Relaxed point defects in BaPbTi2O6 (I4mm)

Each is one defect in a periodic cell, named by the atoms that it adds and removes. Nearby atoms may have rearranged, and its site needn't be the most stable one. Unless it was free, the lattice is the bulk crystal's, which may come from another functional.

N in place of one O atom (Ba6NO35Pb6Ti12, charge +1, atomic moments summing to 1.4 μB), loosely relaxed in r2SCAN:
60
Lattice="-2.7743 -8.3229 4.2313 -8.3229 2.7743 4.2313 -8.3229 -2.7743 -4.2313" pbc="T T T"
O -9.724 -4.189 -2.3
Ti -8.325 -5.522 -2.021
Ti -11.093 -2.764 -2.02
O -11.106 -8.32 -0.192
O -8.311 -5.592 -0.221
O -11.078 -2.772 -0.23
O -5.525 -2.772 -0.239
Ba -11.102 -5.528 0.009
Ba -5.531 -5.54 0.048
Ba -11.093 0.004 0.023
Ba -5.544 0.013 0.046
Pb -8.225 -8.218 0.226
Pb -13.874 -2.8 0.269
Pb -8.328 -2.767 0.312
Pb -2.767 -2.779 0.33
O -12.501 -9.665 1.926
O -15.246 -6.961 1.948
O -9.677 -7.002 1.934
O -6.968 -6.969 1.922
O -12.555 -6.921 1.927
O -9.681 -4.162 1.924
O -15.243 -4.123 1.923
O -12.525 -4.13 1.938
O -6.969 -4.136 1.938
O -4.132 -4.139 1.948
O -15.208 -1.414 1.938
O -12.464 -1.449 1.921
O -9.66 -1.446 1.932
O -6.956 -1.416 1.925
O -4.119 -1.42 1.945
N -9.715 -9.716 1.971
Ti -5.55 -8.318 2.222
Ti -11.19 -8.208 2.204
Ti -8.316 -5.55 2.215
Ti -13.905 -5.51 2.208
Ti -2.77 -5.541 2.243
Ti -11.072 -2.81 2.221
Ti -5.551 -2.772 2.217
Ti -13.757 -0.091 2.203
Ti -8.322 -0.008 2.209
O -16.649 -8.333 4.041
O -11.102 -8.327 3.992
O -5.556 -8.327 4.014
O -13.932 -5.526 4.011
O -8.319 -5.55 4.007
O -11.086 -2.804 4.012
O -5.561 -2.768 4.01
O -8.316 -0.003 4.003
Ba -8.343 2.757 4.224
Ba -8.331 -2.774 4.263
Pb -5.587 -5.542 4.52
Pb -11.082 -5.527 4.565
O -15.328 -6.901 6.159
O -12.477 -6.917 6.174
O -9.75 -6.902 6.175
O -6.905 -6.903 6.179
O -12.455 -4.205 6.185
O -9.746 -4.195 6.189
O -9.739 -1.36 6.182
Ti -8.327 -5.533 6.477

N in place of one O atom (Ba6NO35Pb6Ti12, charge +3), loosely relaxed in r2SCAN:
60
Lattice="-2.7743 -8.3229 4.2313 -8.3229 2.7743 4.2313 -8.3229 -2.7743 -4.2313" pbc="T T T"
O -9.729 -4.236 -2.295
Ti -11.144 -2.776 -2.008
Ti -5.576 -2.782 -2.015
Ti -8.36 -5.563 -1.887
O -11.097 -8.318 -0.202
O -11.141 -2.799 -0.216
O -5.548 -2.818 -0.224
O -8.347 -5.557 -0.113
Ba -11.142 -5.562 0.032
Ba -11.181 -0.019 -0.001
Ba -5.526 -0.032 -0.021
Ba -11.142 -11.013 0.093
Ba -5.57 -5.56 0.077
Pb -8.303 -2.972 0.226
Pb -2.869 -2.76 0.338
Pb -8.33 -8.34 0.352
Pb -13.815 -2.784 0.446
Ti -8.477 -0.155 1.745
O -7.037 -1.497 1.845
O -15.243 -4.088 1.888
O -4.119 -4.136 1.946
O -12.568 -1.471 1.906
O -15.276 -1.441 1.939
O -4.151 -1.432 1.902
O -12.546 -9.665 1.964
O -9.705 -9.671 1.98
O -12.547 -6.968 1.954
O -9.725 -6.971 1.983
O -6.992 -7 2.002
O -15.249 -6.913 1.952
O -12.521 -4.16 1.96
O -6.988 -4.17 1.973
O -9.703 -4.125 1.962
O -9.763 -1.41 2.009
O -6.883 1.25 2.135
Ti -11.121 -8.307 2.197
Ti -5.539 -8.34 2.241
Ti -13.882 -5.539 2.226
Ti -2.789 -5.54 2.228
Ti -11.116 -2.824 2.223
Ti -5.587 -2.775 2.217
Ti -8.33 -5.584 2.274
N -7.317 0.665 3.202
O -16.664 -8.286 4.005
O -5.544 -8.331 4.031
O -13.867 -5.549 4.019
O -11.123 -2.849 4.024
O -5.574 -2.722 4.002
O -11.121 -8.319 4.06
O -8.38 -5.565 4.08
Ba -8.328 -2.754 4.231
Pb -11.192 -5.385 4.419
Pb -5.54 -5.59 4.503
O -9.784 -4.279 6.149
O -15.28 -6.946 6.206
O -12.393 -6.948 6.205
O -6.937 -6.901 6.178
O -12.469 -4.196 6.185
O -9.7 -1.388 6.155
Ti -8.255 -5.407 6.444

N in place of one O atom (Ba6NO35Pb6Ti12, atomic moments summing to 0.7 μB), loosely relaxed in r2SCAN:
60
Lattice="-2.7743 -8.3229 4.2313 -8.3229 2.7743 4.2313 -8.3229 -2.7743 -4.2313" pbc="T T T"
O -9.728 -4.183 -2.305
Ti -8.333 -5.544 -2.013
Ti -11.091 -2.775 -2.02
Ti -5.521 -2.8 -1.97
O -11.1 -8.312 -0.247
O -8.332 -5.56 -0.221
O -11.076 -2.78 -0.227
O -5.487 -2.804 -0.165
Ba -11.106 -5.552 0.027
Ba -5.55 -5.568 0.025
Ba -11.117 -0.002 0.036
Ba -5.54 0.01 0.056
Pb -8.344 -8.338 0.265
Pb -13.874 -2.77 0.307
Pb -8.33 -2.769 0.313
Pb -2.78 -2.773 0.301
O -15.241 -6.953 1.921
O -6.968 -6.973 1.927
O -12.551 -6.943 1.919
O -9.677 -4.158 1.933
O -15.23 -4.102 1.922
O -12.514 -4.141 1.931
O -6.962 -4.142 1.93
O -4.127 -4.132 1.931
O -12.486 -1.45 1.921
O -9.67 -1.434 1.94
O -6.962 -1.418 1.919
O -4.114 -1.415 1.945
O -12.468 -9.683 1.954
N -9.685 -9.682 1.986
O -9.674 -7.003 1.957
O -15.228 -1.381 1.959
Ti -5.557 -8.304 2.224
Ti -13.878 -5.539 2.209
Ti -8.317 -5.549 2.211
Ti -2.778 -5.54 2.198
Ti -11.097 -2.781 2.217
Ti -5.549 -2.774 2.195
Ti -8.329 0.007 2.197
Ti -11.128 -8.287 2.267
O -16.638 -8.335 3.98
O -5.55 -8.313 4.016
O -13.884 -5.554 4.004
O -8.307 -5.55 4.004
O -11.096 -2.783 4.012
O -5.556 -2.778 3.993
O -8.304 0.007 3.994
O -11.133 -8.271 4.071
Ba -8.321 -2.765 4.247
Ba -8.326 2.767 4.224
Pb -11.108 -5.556 4.54
Pb -5.544 -5.529 4.535
O -15.326 -6.902 6.186
O -12.478 -6.906 6.179
O -9.742 -6.9 6.156
O -6.878 -6.896 6.164
O -12.46 -4.197 6.169
O -9.742 -4.19 6.161
O -9.733 -1.35 6.157
Ti -8.319 -5.538 6.424

N in place of one O atom (Ba6NO35Pb6Ti12, charge +2, atomic moments summing to 0.7 μB), loosely relaxed in r2SCAN:
60
Lattice="-2.7743 -8.3229 4.2313 -8.3229 2.7743 4.2313 -8.3229 -2.7743 -4.2313" pbc="T T T"
O -9.723 -4.207 -2.314
N -6.917 -1.497 -2.153
Ti -8.281 -5.519 -2.04
Ti -11.085 -2.779 -2.012
O -6.433 -2.082 -1.04
O -11.066 -8.337 -0.189
O -8.29 -5.596 -0.23
O -11.089 -2.805 -0.223
Ba -11.061 -5.558 0.047
Ba -5.528 -5.519 0.016
Ba -11.008 -0.021 -0.003
Pb -8.237 -8.153 0.189
Pb -13.871 -2.922 0.247
Pb -2.678 -2.787 0.337
Pb -8.447 -2.801 0.379
Ti -13.707 -0.097 1.734
O -6.948 -6.971 1.938
O -15.247 -4.177 1.943
O -6.937 -4.13 1.926
O -4.166 -4.139 1.942
O -15.17 -1.502 1.85
O -4.144 -1.464 1.936
O -12.493 -9.686 1.954
O -15.214 -6.99 1.985
O -9.629 -7.025 1.961
O -12.509 -6.942 1.985
O -9.69 -4.199 2.005
O -12.516 -4.123 1.965
O -9.658 -1.452 1.976
O -12.447 -1.427 1.993
O -6.917 -1.448 1.96
Ti -5.531 -8.339 2.211
Ti -13.885 -5.538 2.239
Ti -2.773 -5.541 2.238
Ti -8.303 -0.021 2.217
Ti -11.13 -8.231 2.257
Ti -8.274 -5.553 2.257
Ti -11.074 -2.835 2.272
Ti -5.537 -2.781 2.361
O -16.609 -8.351 4.049
O -11.069 -8.332 4.04
O -5.538 -8.339 4.008
O -13.889 -5.519 4.042
O -8.329 -0.029 4.014
O -8.267 -5.55 4.057
O -11.09 -2.814 4.058
O -5.536 -2.78 4.13
Ba -8.342 2.75 4.202
Ba -8.259 -8.254 4.328
Ba -8.337 -2.796 4.293
Pb -5.518 -5.589 4.551
Pb -11.097 -5.538 4.573
O -15.269 -6.954 6.132
O -12.435 -6.927 6.18
O -9.702 -6.914 6.204
O -6.875 -6.909 6.198
O -12.442 -4.205 6.192
O -9.717 -4.208 6.206
O -9.757 -1.356 6.167
Ti -8.306 -5.538 6.41

N in place of one O atom (Ba13NO77Pb13Ti26, charge -1), relaxed in r2SCAN:
130
Lattice="11.0972 5.5486 0 8.3229 -8.3229 -4.2313 -2.7743 -2.7743 -12.694" pbc="T T T"
O 9.668 -6.976 -14.967
O 12.513 -6.966 -14.984
O 4.091 -6.944 -15.006
O 6.937 -6.906 -14.967
O 9.675 -4.132 -14.987
O 12.5 -4.139 -14.979
O 15.198 -4.123 -14.976
N 6.978 -9.666 -14.947
Ti 5.594 -8.371 -14.681
Ti 8.308 -5.552 -14.699
Ti 13.866 -5.546 -14.699
Ti 11.094 -2.778 -14.7
O 5.538 -8.306 -12.863
O 2.784 -5.553 -12.907
O 13.866 -5.551 -12.904
O 8.323 -5.539 -12.901
O 0.008 -2.795 -12.92
O 5.548 -2.766 -12.908
O 11.092 -2.787 -12.906
O 8.318 0.004 -12.912
Ba 2.772 -2.781 -12.656
Ba 8.323 -2.77 -12.663
Ba 13.873 -2.772 -12.667
Ba 8.32 2.773 -12.659
Ba 8.328 -8.317 -12.647
Pb 5.542 -5.572 -12.388
Pb 11.094 -5.547 -12.378
Pb 5.546 0.003 -12.372
Pb 11.118 0.025 -12.361
O 6.903 -9.742 -10.756
O 4.197 -6.905 -10.754
O 12.457 -6.911 -10.752
O 1.38 -4.23 -10.768
O 9.741 -4.194 -10.752
O 12.452 -4.201 -10.757
O 15.285 -4.194 -10.753
O 6.914 -1.36 -10.752
O 6.911 -6.902 -10.748
O 9.745 -6.903 -10.742
O 4.202 -4.192 -10.748
O 6.913 -4.187 -10.749
O 1.417 -1.383 -10.738
O 4.213 -1.351 -10.748
O 9.739 -1.37 -10.748
O 12.462 -1.378 -10.748
O 9.751 1.33 -10.745
O 6.908 1.36 -10.744
Ti 5.54 -8.318 -10.49
Ti 13.875 -5.551 -10.478
Ti 2.764 -5.535 -10.472
Ti 8.319 -5.543 -10.472
Ti 5.549 -2.775 -10.47
Ti 11.099 -2.773 -10.474
Ti -0.047 -2.724 -10.451
Ti 2.768 -0.009 -10.465
Ti 8.329 -0.001 -10.47
O 2.775 -5.547 -8.671
O 8.322 -5.544 -8.675
O 13.87 -5.548 -8.684
O 5.554 -2.775 -8.675
O 11.1 -2.779 -8.679
O 16.645 -2.775 -8.689
O 2.781 0 -8.668
O 8.323 -0.003 -8.675
O 0.019 -2.783 -8.631
Ba 5.543 -5.554 -8.439
Ba 11.098 -5.549 -8.428
Ba 5.549 0 -8.435
Ba 11.1 0.005 -8.439
Pb 8.316 -8.325 -8.151
Pb 2.747 -2.777 -8.161
Pb 13.869 -2.773 -8.153
Pb 8.345 2.797 -8.17
Pb 8.325 -2.77 -8.148
O 6.963 -6.968 -6.53
O 9.679 -6.966 -6.524
O 4.131 -4.134 -6.524
O 6.961 -4.133 -6.532
O 9.677 -4.129 -6.525
O 12.519 -4.126 -6.522
O 15.229 -4.131 -6.528
O 1.422 -1.417 -6.517
O 4.132 -1.416 -6.524
O 6.967 -1.42 -6.528
O 9.68 -1.415 -6.533
O 12.516 -1.418 -6.528
O 15.228 -1.421 -6.525
O 6.962 1.411 -6.52
O 9.679 1.413 -6.523
O 12.518 1.414 -6.516
Ti 8.319 -5.547 -6.251
Ti 5.542 -2.776 -6.25
Ti 11.094 2.773 -6.258
Ti 13.871 -5.549 -6.235
Ti 11.094 -2.773 -6.241
Ti 16.641 -2.775 -6.243
Ti 2.778 -0.002 -6.241
Ti 8.322 0.004 -6.249
Ti 13.873 -0.002 -6.242
O 8.304 -5.541 -4.46
O 5.543 -2.768 -4.457
O 11.092 -2.749 -4.452
O 8.324 -0.002 -4.454
O 11.095 2.776 -4.458
O 13.898 -5.552 -4.446
O 16.643 -2.78 -4.449
O 2.78 -0.001 -4.445
O 13.865 -0.007 -4.449
Ba 2.771 -2.78 -4.203
Ba 8.318 -2.777 -4.195
Ba 13.86 -2.784 -4.193
Ba 8.323 2.777 -4.211
Pb 11.042 -5.602 -3.869
Pb 5.568 -5.535 -3.896
Pb 5.547 -0.005 -3.911
Pb 11.096 -0.003 -3.918
O 4.17 -4.19 -2.287
O 1.352 -1.358 -2.299
O 4.187 -1.355 -2.303
O 6.903 -1.346 -2.289
O 9.742 -1.334 -2.289
O 4.194 1.358 -2.292
O 6.907 1.363 -2.298
O 9.732 1.369 -2.295
O 12.443 1.354 -2.291
O 9.738 4.195 -2.299
Ti 5.56 -2.788 -2.011
Ti 2.778 -0.007 -2.018
Ti 8.321 0.005 -2.008
Ti 11.092 2.775 -2.012
